Relaxed structures: Pm-3m NbO(100) on P-6m2 WC(10-11)

5 cells of NbO(100) on 8 of WC(10-11), with [011] along [1-210]; the film is strained by +1.8% and −2.4% in the plane and +0.1% along its normal. The learned potential PET-MAD placed the film on the substrate, for up to three pairs of terminations. DFT then relaxed up to 6 Å on each side of the interface, with the rest of the substrate held and the rest of the film rigid, and the same atoms of each slab alone.

The interface (56 C, 45 Nb, 45 O and 56 W atoms), relaxed in r2SCAN+rVV10:
202
Lattice="-5.8098 0 0 -2.9049 -15.1547 0 0 0 38.4" pbc="T T F"
C -5.812 -12.21 7.038
C -2.908 -12.21 7.038
C -7.265 -8.421 7.038
C -4.36 -8.421 7.038
C -5.812 -4.632 7.038
C -2.908 -4.632 7.038
C -4.36 -0.844 7.038
C -1.455 -0.844 7.038
W -7.26 -13.758 7.324
W -4.355 -13.758 7.324
W -5.808 -9.969 7.324
W -2.903 -9.969 7.324
W -4.355 -6.181 7.324
W -1.45 -6.181 7.324
W -5.808 -2.392 7.324
W -2.903 -2.392 7.324
C -5.81 -14.297 8.88
C -2.905 -14.297 8.88
C -7.263 -10.508 8.88
C -4.358 -10.508 8.88
C -5.81 -6.72 8.88
C -2.905 -6.72 8.88
C -4.358 -2.931 8.88
C -1.453 -2.931 8.88
W -5.811 -12.131 9.173
W -2.906 -12.131 9.173
W -7.263 -8.343 9.173
W -4.358 -8.343 9.173
W -5.811 -4.554 9.173
W -2.906 -4.554 9.173
W -4.358 -0.765 9.173
W -1.453 -0.765 9.173
C -7.264 -12.642 10.776
C -4.359 -12.642 10.776
C -5.811 -8.854 10.776
C -2.906 -8.854 10.776
C -4.359 -5.065 10.776
C -1.454 -5.065 10.776
C -5.811 -1.276 10.776
C -2.906 -1.276 10.776
W -5.81 -14.253 11.08
W -2.905 -14.253 11.08
W -7.262 -10.465 11.08
W -4.357 -10.465 11.08
W -5.81 -6.676 11.08
W -2.905 -6.676 11.08
W -4.357 -2.887 11.08
W -1.452 -2.887 11.08
C -7.262 -14.761 12.659
C -4.357 -14.761 12.659
C -5.81 -10.973 12.659
C -2.905 -10.973 12.659
C -4.357 -7.184 12.659
C -1.453 -7.184 12.659
C -5.81 -3.396 12.659
C -2.905 -3.396 12.659
W -7.262 -12.589 12.972
W -4.357 -12.589 12.972
W -5.81 -8.8 12.972
W -2.905 -8.8 12.972
W -4.357 -5.011 12.972
W -1.453 -5.011 12.972
W -5.81 -1.223 12.972
W -2.905 -1.223 12.972
C -5.811 -13.098 14.542
C -2.905 -13.096 14.54
C -7.258 -9.306 14.533
C -4.352 -9.305 14.535
C -5.812 -5.514 14.545
C -2.906 -5.514 14.545
C -4.359 -1.727 14.56
C -1.459 -1.726 14.556
W -5.805 -10.92 14.838
W -2.9 -10.915 14.838
W -4.357 -7.13 14.847
W -1.45 -7.131 14.842
W -7.265 -14.709 14.854
W -4.357 -14.709 14.854
W -5.815 -3.34 14.859
W -2.911 -3.343 14.86
C -7.249 -11.421 16.393
C -4.349 -11.416 16.402
C -5.812 -7.64 16.386
C -2.892 -7.645 16.397
C -4.368 -3.842 16.413
C -1.459 -3.844 16.406
C -2.915 -0.051 16.421
C -0.01 -0.055 16.433
W -5.815 -13.022 16.733
W -2.91 -13.018 16.726
W -7.234 -9.26 16.721
W -4.335 -9.262 16.722
W -5.837 -5.481 16.752
W -2.908 -5.489 16.754
W -4.364 -1.667 16.795
W -1.458 -1.65 16.767
C -7.331 -13.495 18.347
C -2.803 -9.761 18.313
C -4.425 -13.493 18.36
C -5.718 -9.756 18.368
C -4.431 -6.024 18.353
C -1.528 -5.996 18.41
C -2.859 -2.136 18.373
W -4.316 -3.882 18.545
W -1.46 -3.748 18.549
W -5.893 -15.1 18.562
W -2.963 -15.091 18.579
W -7.159 -11.368 18.556
W -4.223 -11.348 18.568
W -5.896 -7.613 18.555
W -2.982 -7.646 18.552
C -5.743 -2.165 18.601
Nb -7.962 -13.148 20.545
Nb -5.099 -13.014 20.554
Nb -2.364 -9.959 20.576
Nb -5.235 -9.752 20.603
Nb -4.723 -6.521 20.625
Nb -1.937 -1.298 20.573
O -3.524 -14.715 20.728
O -6.632 -11.462 20.748
O -3.547 -8.265 20.787
Nb -1.774 -6.969 20.76
Nb -5.404 -3.608 20.81
Nb -4.814 -1.002 20.82
Nb -2.408 -4.254 20.879
O -6.396 -5.38 21.224
O -3.518 -2.545 21.175
Nb -6.447 -14.519 22.835
O -7.946 -13.033 22.8
O -5.023 -13.022 22.779
Nb -3.584 -11.495 22.757
O -5.05 -10.005 22.819
O -2.145 -9.971 22.836
O -2.075 -0.877 22.841
Nb -6.462 -8.482 22.918
O -4.978 -6.99 22.898
O -2.113 -6.989 22.93
O -5.029 -0.864 22.914
Nb -3.575 -5.47 23.015
O -5.009 -3.922 22.988
O -2.108 -3.94 23.015
Nb -0.694 -2.417 22.968
Nb -7.927 -13.011 24.921
Nb -5.018 -13.028 24.932
O -6.467 -11.51 24.928
Nb -2.13 -10.014 24.931
O -3.564 -14.524 24.951
Nb -5.025 -9.991 24.951
O -3.565 -8.491 24.978
Nb -5.017 -6.979 24.984
Nb -2.092 -6.985 24.988
O -6.467 -5.453 25.008
Nb -5.025 -3.914 25.009
Nb -2.122 -3.936 25.031
O -3.562 -2.397 24.992
Nb -5.004 -0.874 24.976
Nb -2.115 -0.877 24.967
Nb -6.473 -14.538 27.01
Nb -3.568 -11.507 27.01
Nb -6.473 -8.476 27.01
Nb -3.568 -5.445 27.01
Nb -0.663 -2.414 27.01
O -7.926 -13.021 27.081
O -5.023 -13.02 27.081
O -5.022 -9.99 27.081
O -2.118 -9.989 27.081
O -5.023 -6.958 27.081
O -2.117 -6.959 27.081
O -5.021 -3.928 27.081
O -2.118 -3.927 27.081
O -5.023 -0.896 27.081
O -2.117 -0.897 27.081
O -3.569 -14.539 29.106
O -6.474 -11.508 29.106
O -3.569 -8.477 29.106
O -6.474 -5.447 29.106
O -3.569 -2.416 29.106
Nb -7.921 -13.027 29.275
Nb -5.025 -13.022 29.276
Nb -5.016 -9.997 29.275
Nb -2.12 -9.991 29.276
Nb -5.025 -6.96 29.276
Nb -2.111 -6.966 29.275
Nb -5.016 -3.935 29.275
Nb -2.12 -3.929 29.276
Nb -5.025 -0.899 29.276
Nb -2.111 -0.904 29.275
Nb -6.471 -14.531 31.172
Nb -3.566 -11.5 31.172
Nb -6.471 -8.469 31.172
Nb -3.566 -5.438 31.172
Nb -0.661 -2.407 31.172
O -7.925 -13.019 31.3
O -5.023 -13.02 31.301
O -5.02 -9.988 31.3
O -2.119 -9.989 31.301
O -5.023 -6.958 31.301
O -2.115 -6.957 31.3
O -5.02 -3.926 31.3
O -2.119 -3.927 31.301
O -5.023 -0.896 31.301
O -2.115 -0.896 31.3

The strained slab of Pm-3m NbO(100) alone (45 Nb and 45 O atoms), relaxed in r2SCAN+rVV10:
90
Lattice="-5.8098 0 0 -2.9049 -15.1547 0 0 0 25.6" pbc="T T F"
O -3.509 -14.461 7.074
O -3.508 -8.448 7.075
O -6.416 -11.454 7.507
O -6.415 -5.393 7.509
O -3.509 -2.361 7.51
Nb -7.904 -13.024 7.888
Nb -4.927 -13.026 7.886
Nb -4.927 -9.882 7.887
Nb -2.091 -9.882 7.887
Nb -4.919 -6.989 7.864
Nb -2.102 -6.986 7.866
Nb -4.963 -3.876 7.919
Nb -2.056 -3.876 7.921
Nb -5.004 -0.765 7.864
Nb -2.013 -0.764 7.865
Nb -6.414 -14.482 9.785
Nb -3.51 -11.454 9.837
Nb -6.415 -8.426 9.786
Nb -3.509 -5.423 9.831
Nb -0.605 -2.331 9.831
O -4.962 -3.877 9.941
O -2.057 -3.877 9.941
O -7.824 -12.913 9.96
O -5.005 -12.914 9.959
O -5.005 -9.994 9.96
O -2.015 -9.993 9.959
O -5.011 -6.855 9.951
O -2.009 -6.856 9.952
O -4.914 -0.898 9.95
O -2.104 -0.898 9.951
O -3.509 -14.488 11.966
O -6.414 -11.453 12.042
O -3.509 -8.42 11.967
O -6.414 -5.386 12.015
O -3.509 -2.368 12.016
Nb -7.867 -12.966 12.061
Nb -4.964 -12.967 12.057
Nb -4.963 -9.94 12.061
Nb -2.055 -9.941 12.057
Nb -4.962 -6.903 12.054
Nb -2.058 -6.902 12.058
Nb -4.963 -3.876 12.07
Nb -2.056 -3.877 12.066
Nb -4.961 -0.851 12.054
Nb -2.058 -0.849 12.058
Nb -6.414 -14.485 14.083
Nb -3.509 -11.454 14.083
Nb -6.414 -8.423 14.083
Nb -3.509 -5.392 14.083
Nb -0.604 -2.361 14.083
O -7.867 -12.968 14.154
O -4.964 -12.967 14.154
O -4.962 -9.937 14.154
O -2.059 -9.936 14.154
O -4.964 -6.905 14.154
O -2.057 -6.906 14.154
O -4.962 -3.875 14.154
O -2.059 -3.874 14.154
O -4.964 -0.843 14.154
O -2.057 -0.844 14.154
O -3.51 -14.486 16.178
O -6.415 -11.455 16.178
O -3.51 -8.424 16.178
O -6.415 -5.393 16.178
O -3.51 -2.363 16.178
Nb -7.862 -12.975 16.348
Nb -4.966 -12.969 16.349
Nb -4.957 -9.944 16.348
Nb -2.061 -9.938 16.349
Nb -4.966 -6.907 16.349
Nb -2.052 -6.913 16.348
Nb -4.957 -3.882 16.348
Nb -2.061 -3.877 16.349
Nb -2.052 -0.851 16.348
Nb -4.966 -0.846 16.349
Nb -6.412 -14.478 18.244
Nb -3.507 -11.447 18.244
Nb -6.412 -8.416 18.244
Nb -3.507 -5.385 18.244
Nb -0.602 -2.354 18.244
O -7.866 -12.966 18.372
O -4.964 -12.967 18.374
O -4.961 -9.935 18.372
O -2.059 -9.936 18.374
O -4.964 -6.905 18.374
O -2.056 -6.904 18.372
O -4.961 -3.873 18.372
O -2.059 -3.874 18.374
O -4.964 -0.843 18.374
O -2.056 -0.843 18.372
